Relaxed structures from a DFT study of a vacancy of Mo in free-standing monolayer 2H-MoTe2

They can include metastable forms and reference structures, such as a clean host or a free molecule. Learned potentials proposed many of the starting structures, and made any amorphous part.

A slab (Mo35Te72, charge +2, net moment 2 μB), relaxed in r2SCAN+rVV10:
107
Lattice="21.2375 0 0 -10.6187 18.3922 0 0 0 20" pbc="T T F"
Te -1.759 5.169 8.119
Te 1.771 5.165 8.142
Te -7.045 14.289 8.147
Te 7.036 14.281 8.145
Te 5.265 17.337 8.12
Te -5.275 17.355 8.146
Te 7.094 2.042 8.214
Te 14.161 2.037 8.21
Te 17.705 2.043 8.192
Te 3.564 2.063 8.177
Te 10.622 2.051 8.188
Te 5.31 5.124 8.213
Te 8.852 5.114 8.201
Te 12.392 5.111 8.21
Te 15.939 5.113 8.215
Te -3.543 8.179 8.211
Te 0.005 8.18 8.228
Te 3.55 8.188 8.197
Te 7.086 8.175 8.193
Te 10.62 8.175 8.202
Te 14.158 8.174 8.186
Te -5.304 11.232 8.2
Te -1.764 11.246 8.191
Te 1.767 11.245 8.196
Te 5.306 11.229 8.198
Te 8.84 11.238 8.213
Te 12.4 11.235 8.216
Te -3.54 14.309 8.23
Te 0.001 14.303 8.192
Te 3.541 14.303 8.227
Te 10.619 14.281 8.177
Te -1.758 17.375 8.199
Te 1.767 17.377 8.213
Te -0.003 2.01 8.489
Te -8.921 17.417 8.488
Te 8.88 17.396 8.487
Mo 3.727 0.043 10
Mo 10.616 0.025 10
Mo 17.462 0.004 10.001
Mo 5.312 3.068 9.999
Mo 8.87 3.069 10
Mo 12.387 3.051 10
Mo 15.942 3.054 10
Mo 1.911 3.234 10
Mo -1.89 3.272 10
Mo -3.49 6.112 10
Mo -0.009 6.08 10
Mo 3.511 6.149 9.999
Mo 7.084 6.144 9.999
Mo 10.617 6.135 10
Mo 14.172 6.147 10
Mo -1.778 9.217 10
Mo 1.793 9.21 10
Mo 5.323 9.191 10
Mo 8.844 9.192 10
Mo 12.402 9.182 10
Mo 15.909 9.19 10
Mo -3.533 12.24 10
Mo 3.542 12.24 10
Mo -7.054 12.285 10
Mo -0.002 12.266 10
Mo 7.053 12.281 10
Mo 10.619 12.265 10
Mo 8.779 15.13 10
Mo 12.447 15.149 10
Mo -1.745 15.339 10
Mo 1.753 15.329 10
Mo -5.354 15.357 10
Mo 5.349 15.365 10.001
Mo -3.544 18.366 9.999
Mo 3.584 18.37 10
Te -0.002 2.011 11.511
Te -8.921 17.418 11.511
Te 8.881 17.397 11.513
Te 7.093 2.041 11.785
Te 14.161 2.038 11.791
Te 17.705 2.043 11.81
Te 3.564 2.063 11.822
Te 10.622 2.051 11.812
Te 5.31 5.124 11.785
Te 8.852 5.113 11.798
Te 12.392 5.111 11.789
Te 15.939 5.113 11.785
Te -3.543 8.179 11.788
Te 0.006 8.18 11.771
Te 3.55 8.188 11.802
Te 7.086 8.175 11.807
Te 10.621 8.175 11.798
Te 14.158 8.174 11.813
Te -5.304 11.232 11.799
Te -1.764 11.246 11.809
Te 1.767 11.245 11.803
Te 5.306 11.229 11.802
Te 8.84 11.237 11.787
Te 12.401 11.235 11.784
Te -3.54 14.309 11.769
Te 0 14.303 11.808
Te 3.541 14.302 11.773
Te 10.619 14.281 11.823
Te -1.758 17.375 11.8
Te 1.767 17.378 11.787
Te -1.758 5.17 11.881
Te 1.772 5.165 11.857
Te -7.044 14.289 11.853
Te 7.036 14.282 11.856
Te 5.265 17.337 11.881
Te -5.275 17.355 11.853

A slab (Mo35Te72, charge +2), relaxed in r2SCAN+rVV10:
107
Lattice="21.2375 0 0 -10.6187 18.3922 0 0 0 20" pbc="T T F"
Te -1.759 5.149 8.131
Te 1.764 5.151 8.129
Te -7.04 14.295 8.13
Te 7.038 14.292 8.129
Te -5.277 17.344 8.13
Te 5.278 17.342 8.129
Te 7.087 2.034 8.216
Te 10.621 2.048 8.187
Te 14.154 2.033 8.216
Te 3.559 2.055 8.179
Te 17.681 2.054 8.18
Te 5.306 5.12 8.216
Te 8.85 5.11 8.205
Te 12.391 5.11 8.207
Te 15.936 5.12 8.217
Te -3.544 8.18 8.204
Te 0.001 8.171 8.232
Te 3.546 8.18 8.204
Te 7.085 8.173 8.186
Te 10.621 8.176 8.206
Te 14.157 8.174 8.185
Te -5.307 11.234 8.205
Te -1.764 11.243 8.191
Te 1.765 11.243 8.191
Te 5.309 11.233 8.206
Te 8.838 11.241 8.215
Te 12.402 11.242 8.217
Te -3.542 14.308 8.232
Te 0 14.3 8.191
Te 3.542 14.307 8.233
Te 10.618 14.286 8.18
Te -1.762 17.373 8.205
Te 1.764 17.374 8.206
Te 0.004 1.974 8.493
Te -8.908 17.409 8.494
Te 8.907 17.405 8.5
Mo 3.758 0.036 9.999
Mo 10.619 0.023 10
Mo 17.477 0.033 10
Mo 5.305 3.063 9.999
Mo 8.864 3.058 10
Mo 12.378 3.057 10
Mo 15.935 3.06 10
Mo 1.91 3.238 9.999
Mo 19.331 3.235 9.999
Mo -3.49 6.127 9.999
Mo 0.003 6.063 9.999
Mo 3.494 6.127 9.999
Mo 7.081 6.148 10
Mo 10.62 6.131 10
Mo 14.161 6.15 10
Mo -1.788 9.214 9.999
Mo 1.79 9.214 9.999
Mo 5.33 9.184 9.999
Mo 8.836 9.191 10
Mo 12.406 9.19 10
Mo 15.91 9.186 9.999
Mo -3.533 12.238 9.999
Mo 3.534 12.237 10
Mo -7.058 12.308 9.999
Mo 0 12.262 10
Mo 7.062 12.306 10
Mo 10.617 12.27 10
Mo 8.765 15.12 9.999
Mo 12.466 15.125 9.998
Mo -1.745 15.336 10
Mo 1.746 15.335 10
Mo -5.367 15.363 9.999
Mo 5.368 15.36 10
Mo -3.566 18.355 10
Mo 3.569 18.355 10
Te 0.004 1.976 11.506
Te -8.907 17.408 11.505
Te 8.907 17.404 11.502
Te 7.086 2.034 11.783
Te 10.62 2.049 11.813
Te 14.154 2.033 11.785
Te 3.558 2.055 11.819
Te 17.683 2.054 11.819
Te 5.305 5.12 11.783
Te 8.85 5.11 11.794
Te 12.391 5.11 11.793
Te 15.936 5.12 11.782
Te -3.544 8.18 11.794
Te 0.001 8.171 11.766
Te 3.546 8.18 11.794
Te 7.084 8.173 11.813
Te 10.621 8.176 11.793
Te 14.158 8.174 11.814
Te -5.307 11.234 11.794
Te -1.764 11.243 11.808
Te 1.765 11.243 11.808
Te 5.309 11.232 11.793
Te 8.838 11.241 11.784
Te 12.402 11.242 11.782
Te -3.543 14.308 11.766
Te 0 14.3 11.808
Te 3.543 14.307 11.767
Te 10.619 14.287 11.819
Te -1.763 17.373 11.795
Te 1.763 17.374 11.794
Te -1.759 5.149 11.867
Te 1.764 5.151 11.869
Te -7.04 14.296 11.868
Te 7.039 14.292 11.871
Te -5.278 17.344 11.869
Te 5.279 17.342 11.871

A slab (Mo35Te72, charge +2, net moment 4 μB), relaxed in r2SCAN+rVV10:
107
Lattice="21.2375 0 0 -10.6187 18.3922 0 0 0 20" pbc="T T F"
Te -1.775 5.178 8.127
Te 1.778 5.178 8.127
Te -7.021 14.263 8.127
Te 7.024 14.264 8.126
Te -5.244 17.341 8.128
Te 5.248 17.341 8.126
Te 7.1 2.036 8.216
Te 10.62 2.048 8.188
Te 14.141 2.036 8.215
Te 3.588 2.07 8.176
Te 17.653 2.07 8.174
Te 5.314 5.129 8.215
Te 8.853 5.11 8.204
Te 12.387 5.11 8.203
Te 15.927 5.129 8.215
Te -3.547 8.19 8.199
Te 0.001 8.174 8.235
Te 3.549 8.19 8.199
Te 7.085 8.171 8.188
Te 10.621 8.171 8.203
Te 14.156 8.171 8.189
Te -5.299 11.224 8.199
Te -1.763 11.243 8.193
Te 1.765 11.242 8.192
Te 5.301 11.224 8.198
Te 8.835 11.226 8.215
Te 12.407 11.226 8.215
Te -3.539 14.305 8.235
Te 0.001 14.298 8.192
Te 3.541 14.305 8.235
Te 10.62 14.25 8.174
Te -1.75 17.37 8.199
Te 1.753 17.37 8.198
Te 0.002 2.024 8.575
Te -8.864 17.38 8.573
Te 8.868 17.38 8.571
Mo 3.812 0.049 10.001
Mo 10.621 0.017 10
Mo 17.429 0.049 9.999
Mo 5.323 3.073 10.001
Mo 8.868 3.062 10
Mo 12.372 3.062 10
Mo 15.918 3.073 10
Mo 1.95 3.276 10.001
Mo 19.29 3.276 10
Mo 0.001 6.066 10
Mo 7.086 6.147 10
Mo 10.621 6.131 10
Mo 14.154 6.147 10
Mo -3.504 6.15 10.001
Mo 3.507 6.15 10
Mo -1.79 9.213 10.001
Mo 1.793 9.213 10
Mo 5.326 9.188 10
Mo 8.839 9.182 10
Mo 12.401 9.182 10
Mo 15.915 9.187 10.001
Mo -3.534 12.234 10.001
Mo 3.537 12.233 10
Mo 10.621 12.247 9.999
Mo -7.044 12.281 10.001
Mo 0.002 12.261 10
Mo 7.045 12.281 9.999
Mo 8.758 15.067 9.999
Mo 12.483 15.066 10
Mo -1.742 15.337 10
Mo 1.745 15.337 10
Mo -5.364 15.358 10
Mo 5.367 15.359 9.999
Mo -3.538 18.352 10
Mo 3.541 18.351 9.999
Te 0.002 2.022 11.425
Te -8.865 17.38 11.428
Te 8.866 17.378 11.427
Te 7.1 2.036 11.785
Te 10.621 2.048 11.812
Te 14.141 2.035 11.784
Te 3.588 2.07 11.826
Te 17.653 2.069 11.825
Te 5.314 5.13 11.786
Te 8.853 5.11 11.797
Te 12.387 5.11 11.797
Te 15.926 5.129 11.785
Te -3.547 8.19 11.802
Te 0.002 8.174 11.766
Te 3.55 8.19 11.801
Te 7.085 8.172 11.811
Te 10.62 8.171 11.797
Te 14.155 8.171 11.812
Te -5.299 11.224 11.802
Te -1.762 11.243 11.808
Te 1.766 11.243 11.808
Te 5.302 11.224 11.801
Te 8.834 11.227 11.783
Te 12.406 11.226 11.785
Te -3.538 14.305 11.766
Te 0.002 14.298 11.808
Te 3.542 14.305 11.764
Te 10.62 14.251 11.824
Te -1.75 17.37 11.802
Te 1.754 17.37 11.801
Te -1.775 5.178 11.874
Te 1.778 5.179 11.874
Te -7.022 14.264 11.873
Te 7.024 14.264 11.872
Te -5.244 17.341 11.873
Te 5.248 17.341 11.872

A slab (Mo35Te72, charge +2, net moment 2 μB), relaxed in r2SCAN+rVV10:
107
Lattice="21.2375 0 0 -10.6187 18.3922 0 0 0 20" pbc="T T F"
Te -1.77 5.15 8.146
Te -7.025 14.283 8.121
Te 7.023 14.285 8.119
Te -5.266 17.347 8.148
Te 5.265 17.344 8.143
Te 7.089 2.039 8.215
Te 14.151 2.039 8.216
Te 3.564 2.058 8.176
Te 10.619 2.051 8.193
Te 17.675 2.053 8.182
Te 1.769 5.147 8.15
Te 5.31 5.123 8.216
Te 8.851 5.112 8.204
Te 12.387 5.111 8.204
Te 15.927 5.124 8.215
Te -3.545 8.183 8.203
Te 0.001 8.173 8.232
Te 3.547 8.184 8.202
Te 7.084 8.175 8.188
Te 10.619 8.178 8.21
Te 14.154 8.175 8.19
Te -5.309 11.235 8.213
Te -1.764 11.242 8.193
Te 1.765 11.242 8.193
Te 5.31 11.235 8.212
Te 8.843 11.247 8.215
Te 12.397 11.245 8.211
Te -3.535 14.308 8.229
Te 0 14.301 8.197
Te 3.535 14.308 8.229
Te 10.615 14.31 8.193
Te -1.755 17.375 8.2
Te 1.757 17.375 8.2
Te -0.003 1.959 8.497
Te -8.888 17.385 8.491
Te 8.879 17.383 8.479
Mo 3.744 0.044 10.002
Mo 10.62 0.018 10.001
Mo 17.488 0.034 10.001
Mo 5.308 3.068 10.002
Mo 8.86 3.065 10.001
Mo 12.378 3.064 10.001
Mo 15.931 3.071 10.002
Mo 1.901 3.205 10.003
Mo 19.34 3.215 10.003
Mo -3.511 6.138 10.002
Mo -0.001 6.078 10.003
Mo 3.51 6.141 10.002
Mo 7.087 6.149 10.002
Mo 10.62 6.131 10.001
Mo 14.152 6.148 10.002
Mo -1.788 9.213 10.002
Mo 1.789 9.213 10.002
Mo 5.329 9.185 10.001
Mo 8.832 9.2 10.001
Mo 12.404 9.202 10.001
Mo 15.912 9.184 10.002
Mo -3.529 12.246 10.001
Mo 3.53 12.244 10.001
Mo -7.076 12.31 10.001
Mo 0 12.259 10.001
Mo 7.072 12.314 10
Mo 10.624 12.277 10
Mo 8.731 15.125 9.999
Mo 12.505 15.121 10
Mo -5.359 15.343 10.001
Mo -1.749 15.34 10.001
Mo 1.748 15.341 10.001
Mo 5.361 15.346 10.001
Mo -3.54 18.362 10.001
Mo 3.545 18.36 10.001
Te -0.004 1.957 11.509
Te -8.889 17.384 11.51
Te 8.879 17.383 11.522
Te 7.089 2.039 11.788
Te 14.151 2.039 11.787
Te 3.565 2.058 11.828
Te 10.619 2.051 11.81
Te 17.674 2.053 11.823
Te 5.311 5.124 11.788
Te 8.851 5.112 11.799
Te 12.387 5.111 11.799
Te 15.927 5.124 11.789
Te -3.546 8.183 11.801
Te 0.001 8.174 11.772
Te 3.547 8.184 11.801
Te 7.084 8.175 11.814
Te 10.619 8.178 11.792
Te 14.154 8.175 11.813
Te -5.31 11.235 11.789
Te -1.764 11.243 11.81
Te 1.765 11.242 11.81
Te 5.311 11.236 11.79
Te 8.843 11.248 11.786
Te 12.396 11.245 11.791
Te -3.535 14.308 11.774
Te 0 14.301 11.805
Te 3.535 14.308 11.772
Te 10.615 14.31 11.807
Te -1.755 17.375 11.803
Te 1.757 17.375 11.803
Te 1.769 5.148 11.855
Te -1.77 5.151 11.859
Te -7.026 14.283 11.881
Te 7.024 14.286 11.881
Te -5.266 17.347 11.855
Te 5.265 17.343 11.859

A slab (Mo35Te72, net moment 2 μB), relaxed in r2SCAN+rVV10:
107
Lattice="21.2375 0 0 -10.6187 18.3922 0 0 0 20" pbc="T T F"
Te 3.65 2.108 8.145
Te 14.18 2.031 8.217
Te 17.727 2.002 8.205
Te 7.131 2.06 8.213
Te 10.647 2.051 8.203
Te -1.72 5.037 8.199
Te 1.805 5.09 8.187
Te 5.35 5.146 8.213
Te 8.885 5.13 8.203
Te 12.419 5.116 8.208
Te 15.959 5.095 8.209
Te 0.004 8.142 8.219
Te -3.53 8.151 8.214
Te 3.544 8.174 8.2
Te 7.099 8.195 8.202
Te 10.64 8.196 8.208
Te 14.173 8.183 8.204
Te -1.786 11.231 8.205
Te 1.747 11.224 8.202
Te 5.288 11.224 8.2
Te -5.326 11.261 8.215
Te 8.849 11.264 8.217
Te 12.393 11.273 8.209
Te -3.567 14.326 8.22
Te -0.026 14.294 8.202
Te 3.501 14.283 8.215
Te 7.005 14.267 8.164
Te 10.597 14.349 8.204
Te -7.118 14.386 8.2
Te 5.24 17.326 8.165
Te -5.31 17.411 8.189
Te -1.769 17.375 8.201
Te 1.746 17.36 8.201
Te 0.135 1.85 8.331
Te 8.745 17.308 8.304
Te -8.957 17.587 8.334
Mo 7.096 0.002 10.001
Mo 10.617 0.005 10
Mo 3.635 0.16 10
Mo -1.715 2.999 10
Mo 1.957 3.071 10
Mo 5.362 3.096 10
Mo 8.896 3.088 10
Mo 12.413 3.068 10.001
Mo 15.967 3.052 10.001
Mo -3.495 6.089 10.001
Mo 0.028 6.073 10
Mo 3.55 6.146 10
Mo 10.651 6.149 10
Mo 14.19 6.136 10.001
Mo 7.123 6.16 10
Mo -5.305 9.199 10.001
Mo -1.769 9.185 10
Mo 1.776 9.186 10
Mo 5.312 9.192 10
Mo 8.863 9.215 10
Mo 12.409 9.22 10.001
Mo 3.516 12.234 10
Mo -7.094 12.321 10.001
Mo -3.55 12.268 10.001
Mo -0.018 12.252 10
Mo 7.038 12.263 10
Mo 10.627 12.302 10
Mo 8.746 15.207 10
Mo -1.776 15.338 10.001
Mo 1.734 15.321 10
Mo 5.286 15.313 10
Mo -8.884 15.406 10.001
Mo -5.347 15.381 10.001
Mo 3.521 18.356 10
Mo 6.927 18.36 10.001
Te 0.136 1.848 11.667
Te 8.745 17.308 11.699
Te -8.956 17.586 11.669
Te 14.18 2.031 11.784
Te 17.728 2.002 11.796
Te 7.131 2.061 11.787
Te 10.646 2.051 11.798
Te -1.719 5.037 11.802
Te 1.806 5.091 11.812
Te 5.35 5.146 11.786
Te 8.885 5.13 11.797
Te 12.418 5.116 11.793
Te 15.959 5.096 11.793
Te 0.005 8.142 11.781
Te -3.53 8.151 11.787
Te 3.544 8.174 11.799
Te 7.099 8.195 11.797
Te 10.64 8.196 11.793
Te 14.173 8.183 11.797
Te -1.785 11.231 11.796
Te 1.747 11.223 11.798
Te 5.288 11.224 11.799
Te -5.325 11.261 11.787
Te 8.848 11.264 11.783
Te 12.392 11.273 11.793
Te -3.567 14.326 11.781
Te -0.026 14.294 11.798
Te 3.501 14.283 11.785
Te 7.005 14.266 11.835
Te 10.597 14.349 11.798
Te -7.118 14.386 11.802
Te 5.24 17.325 11.835
Te -5.31 17.412 11.812
Te -1.769 17.375 11.8
Te 1.746 17.36 11.8
Te 3.65 2.108 11.855

A slab (Mo35Te72, net moment 4 μB), relaxed in r2SCAN+rVV10:
107
Lattice="21.2375 0 0 -10.6187 18.3922 0 0 0 20" pbc="T T F"
Te 1.777 5.169 8.134
Te -5.259 17.348 8.134
Te 7.095 2.04 8.209
Te 10.629 2.047 8.198
Te 14.166 2.035 8.215
Te 17.714 2.022 8.204
Te 3.557 2.056 8.232
Te -1.744 5.111 8.18
Te 5.315 5.125 8.208
Te 8.857 5.113 8.212
Te 12.4 5.11 8.206
Te 15.945 5.105 8.212
Te -3.54 8.172 8.206
Te -0.003 8.176 8.219
Te 3.545 8.184 8.208
Te 7.087 8.181 8.198
Te 10.626 8.182 8.206
Te 14.161 8.175 8.203
Te -5.313 11.241 8.206
Te -1.773 11.239 8.2
Te 1.758 11.238 8.198
Te 5.296 11.23 8.199
Te 8.845 11.248 8.215
Te 12.394 11.255 8.212
Te -7.066 14.327 8.176
Te -3.542 14.304 8.22
Te -0.008 14.298 8.198
Te 3.519 14.294 8.217
Te 7.024 14.273 8.165
Te 10.606 14.325 8.204
Te 5.259 17.338 8.167
Te -1.76 17.371 8.208
Te 1.755 17.364 8.199
Te 8.79 17.331 8.314
Te 0.074 1.952 8.386
Te -8.909 17.485 8.402
Mo 10.625 0.009 10
Mo -1.793 3.119 10
Mo 5.343 3.086 10
Mo 8.867 3.059 10
Mo 12.392 3.065 10
Mo 15.948 3.057 10
Mo 1.836 3.251 10
Mo -3.51 6.127 10
Mo 0.024 6.108 10
Mo 3.521 6.139 10
Mo 7.082 6.149 10
Mo 10.632 6.137 10
Mo 14.17 6.133 10
Mo -1.78 9.203 10
Mo 1.773 9.207 10
Mo 5.32 9.197 10
Mo 8.85 9.197 10
Mo 12.398 9.204 10
Mo 15.926 9.195 10
Mo -3.541 12.25 10
Mo 3.526 12.241 10
Mo -7.069 12.291 10
Mo -0.005 12.26 10
Mo 7.047 12.262 10
Mo 10.62 12.279 10
Mo 8.758 15.211 10
Mo -8.814 15.271 10
Mo -1.76 15.326 10
Mo 1.745 15.326 10
Mo 5.305 15.323 10
Mo -5.323 15.36 10
Mo -6.888 18.361 10
Mo -3.545 18.371 10
Mo 3.526 18.364 10
Mo 6.942 18.371 10
Te 0.074 1.952 11.613
Te -8.91 17.485 11.598
Te 8.79 17.331 11.688
Te 7.095 2.04 11.791
Te 10.629 2.047 11.801
Te 14.166 2.035 11.784
Te 17.713 2.022 11.796
Te 3.558 2.056 11.768
Te -1.744 5.111 11.82
Te 5.315 5.125 11.791
Te 8.857 5.113 11.788
Te 12.4 5.11 11.793
Te 15.945 5.105 11.788
Te -3.54 8.172 11.794
Te -0.003 8.176 11.781
Te 3.545 8.184 11.792
Te 7.087 8.181 11.801
Te 10.626 8.182 11.793
Te 14.161 8.175 11.797
Te -5.313 11.241 11.794
Te -1.773 11.239 11.799
Te 1.759 11.238 11.802
Te 5.296 11.23 11.8
Te 8.844 11.248 11.785
Te 12.394 11.255 11.788
Te -7.066 14.326 11.823
Te -3.542 14.304 11.78
Te -0.008 14.298 11.802
Te 3.519 14.294 11.783
Te 7.024 14.273 11.835
Te 10.606 14.324 11.796
Te 5.258 17.338 11.833
Te -1.76 17.371 11.791
Te 1.755 17.364 11.8
Te 1.777 5.169 11.866
Te -5.259 17.348 11.866

A slab (Mo35Te72, net moment 2 μB), relaxed in r2SCAN+rVV10:
107
Lattice="21.2375 0 0 -10.6187 18.3922 0 0 0 20" pbc="T T F"
Te -1.755 5.155 8.139
Te -7.028 14.296 8.136
Te 7.006 14.272 8.124
Te 5.246 17.326 8.13
Te 7.099 2.04 8.225
Te 10.625 2.046 8.202
Te 14.159 2.029 8.214
Te 17.707 2.044 8.218
Te 3.594 2.074 8.15
Te 1.781 5.136 8.179
Te 5.317 5.128 8.225
Te 8.859 5.116 8.202
Te 12.397 5.11 8.213
Te 15.939 5.113 8.218
Te -3.539 8.179 8.21
Te 0.008 8.173 8.228
Te 3.545 8.188 8.192
Te 7.087 8.18 8.201
Te 10.624 8.185 8.213
Te 14.161 8.177 8.196
Te -5.304 11.238 8.212
Te -1.767 11.239 8.197
Te 1.761 11.238 8.198
Te 5.298 11.226 8.206
Te 8.839 11.253 8.213
Te 12.399 11.252 8.215
Te -3.534 14.31 8.228
Te -0.004 14.295 8.199
Te 3.524 14.296 8.225
Te 10.627 14.322 8.226
Te -5.282 17.366 8.184
Te -1.756 17.366 8.194
Te 1.752 17.367 8.206
Te 0.023 1.961 8.477
Te -8.913 17.439 8.474
Te 8.887 17.389 8.515
Mo 10.612 0.004 10.002
Mo 3.697 0.109 10.001
Mo 5.312 3.066 10.002
Mo 8.872 3.077 10.002
Mo 12.392 3.055 10.001
Mo 15.925 3.062 10.001
Mo -1.828 3.234 10.001
Mo 1.946 3.153 10.001
Mo -3.498 6.131 10.002
Mo -0.011 6.095 10.001
Mo 7.102 6.148 10.001
Mo 10.624 6.135 10.001
Mo 14.167 6.147 10.001
Mo 3.522 6.173 10.001
Mo -1.775 9.21 10.002
Mo 1.793 9.208 10.001
Mo 5.311 9.188 10.001
Mo 8.842 9.209 10.001
Mo 12.408 9.201 10.001
Mo 15.92 9.19 10.002
Mo -3.527 12.248 10.002
Mo 3.527 12.239 10
Mo -7.059 12.3 10.002
Mo -0.005 12.256 10.001
Mo 7.046 12.286 10
Mo 10.618 12.262 10.001
Mo 8.694 15.128 10.001
Mo -8.717 15.202 10.002
Mo -5.341 15.332 10.002
Mo -1.747 15.337 10.002
Mo 1.745 15.326 10.001
Mo 5.326 15.336 10
Mo -3.513 18.356 10.002
Mo 3.541 18.353 10.001
Mo 6.838 18.369 10.002
Te 0.026 1.959 11.523
Te -8.914 17.437 11.533
Te 8.887 17.388 11.486
Te 7.099 2.04 11.779
Te 10.625 2.046 11.801
Te 14.16 2.029 11.789
Te 17.708 2.045 11.784
Te 1.782 5.136 11.823
Te 5.317 5.129 11.777
Te 8.86 5.116 11.8
Te 12.397 5.11 11.79
Te 15.939 5.113 11.786
Te -3.539 8.179 11.794
Te 0.008 8.173 11.774
Te 3.545 8.188 11.809
Te 7.086 8.181 11.801
Te 10.624 8.185 11.789
Te 14.161 8.177 11.807
Te -5.304 11.238 11.792
Te -1.767 11.239 11.807
Te 1.761 11.238 11.804
Te 5.298 11.227 11.795
Te 8.838 11.253 11.788
Te 12.398 11.252 11.787
Te -3.534 14.31 11.777
Te -0.004 14.295 11.804
Te 3.524 14.295 11.776
Te 10.626 14.321 11.776
Te -5.283 17.367 11.821
Te -1.756 17.366 11.81
Te 1.752 17.366 11.796
Te 3.593 2.075 11.853
Te -1.756 5.155 11.865
Te -7.028 14.295 11.869
Te 7.005 14.271 11.876
Te 5.246 17.325 11.872

A slab (Mo35Te72, net moment 6 μB), relaxed in r2SCAN+rVV10:
107
Lattice="21.2375 0 0 -10.6187 18.3922 0 0 0 20" pbc="T T F"
Te 7.085 2.038 8.214
Te 10.62 2.046 8.2
Te 14.154 2.036 8.216
Te 17.693 2.047 8.21
Te 3.545 2.051 8.207
Te 5.305 5.12 8.213
Te 8.849 5.109 8.208
Te 12.39 5.108 8.209
Te 15.933 5.117 8.216
Te -1.773 5.171 8.158
Te 1.773 5.174 8.155
Te -3.543 8.189 8.202
Te 0 8.187 8.222
Te 3.544 8.192 8.2
Te 7.081 8.174 8.2
Te 10.62 8.175 8.207
Te 14.158 8.173 8.201
Te -5.297 11.228 8.2
Te -1.764 11.243 8.198
Te 1.764 11.244 8.198
Te 5.298 11.23 8.2
Te 8.84 11.239 8.214
Te 12.399 11.238 8.213
Te -7.025 14.269 8.152
Te -3.529 14.3 8.221
Te 0 14.3 8.198
Te 3.53 14.301 8.222
Te 7.027 14.272 8.156
Te 10.616 14.297 8.205
Te -5.25 17.344 8.152
Te 5.256 17.343 8.157
Te -1.753 17.367 8.2
Te 1.756 17.367 8.202
Te 0 2.074 8.399
Te -8.809 17.347 8.379
Te 8.823 17.355 8.401
Mo 10.619 0.007 10.001
Mo 5.313 3.07 9.999
Mo 8.857 3.062 10
Mo 12.381 3.062 10.001
Mo 15.925 3.067 10.003
Mo -1.854 3.226 10.004
Mo 1.853 3.23 10.002
Mo 0.001 6.118 10.002
Mo 7.079 6.14 10
Mo 10.619 6.131 10
Mo 14.158 6.139 10.002
Mo -3.521 6.159 10.002
Mo 3.522 6.16 10
Mo -1.781 9.214 10.001
Mo 1.782 9.214 10.001
Mo 5.315 9.195 10
Mo 8.843 9.192 10
Mo 12.396 9.192 10
Mo 15.924 9.193 10.001
Mo -3.531 12.244 10
Mo 3.531 12.244 10.001
Mo -7.045 12.263 9.999
Mo 0 12.263 10.001
Mo 7.047 12.264 10
Mo 10.62 12.257 9.999
Mo -8.751 15.172 9.995
Mo 8.752 15.174 10.003
Mo -5.322 15.336 9.998
Mo -1.75 15.33 10
Mo 1.749 15.329 10.001
Mo 5.322 15.334 10.002
Mo -6.896 18.385 9.995
Mo -3.524 18.364 9.999
Mo 3.526 18.363 10.002
Mo 6.899 18.385 10.005
Te 0.001 2.085 11.615
Te 8.811 17.348 11.619
Te -8.828 17.358 11.593
Te 3.545 2.047 11.792
Te 7.084 2.037 11.785
Te 10.618 2.046 11.801
Te 14.153 2.036 11.788
Te 17.692 2.048 11.797
Te 5.306 5.119 11.786
Te 8.848 5.109 11.793
Te 12.389 5.109 11.794
Te 15.932 5.119 11.788
Te -1.773 5.174 11.848
Te 1.774 5.175 11.848
Te -3.543 8.191 11.802
Te 0.001 8.188 11.78
Te 3.545 8.191 11.8
Te 7.081 8.174 11.8
Te 10.62 8.175 11.793
Te 14.157 8.174 11.801
Te -5.298 11.229 11.8
Te -1.765 11.244 11.804
Te 1.764 11.244 11.804
Te 5.298 11.229 11.8
Te 8.841 11.239 11.786
Te 12.4 11.239 11.786
Te -7.027 14.273 11.844
Te -3.531 14.301 11.778
Te -0.001 14.3 11.804
Te 3.529 14.3 11.78
Te 7.026 14.269 11.847
Te 10.621 14.297 11.792
Te -5.254 17.344 11.844
Te 5.253 17.341 11.848
Te -1.755 17.368 11.8
Te 1.754 17.367 11.801
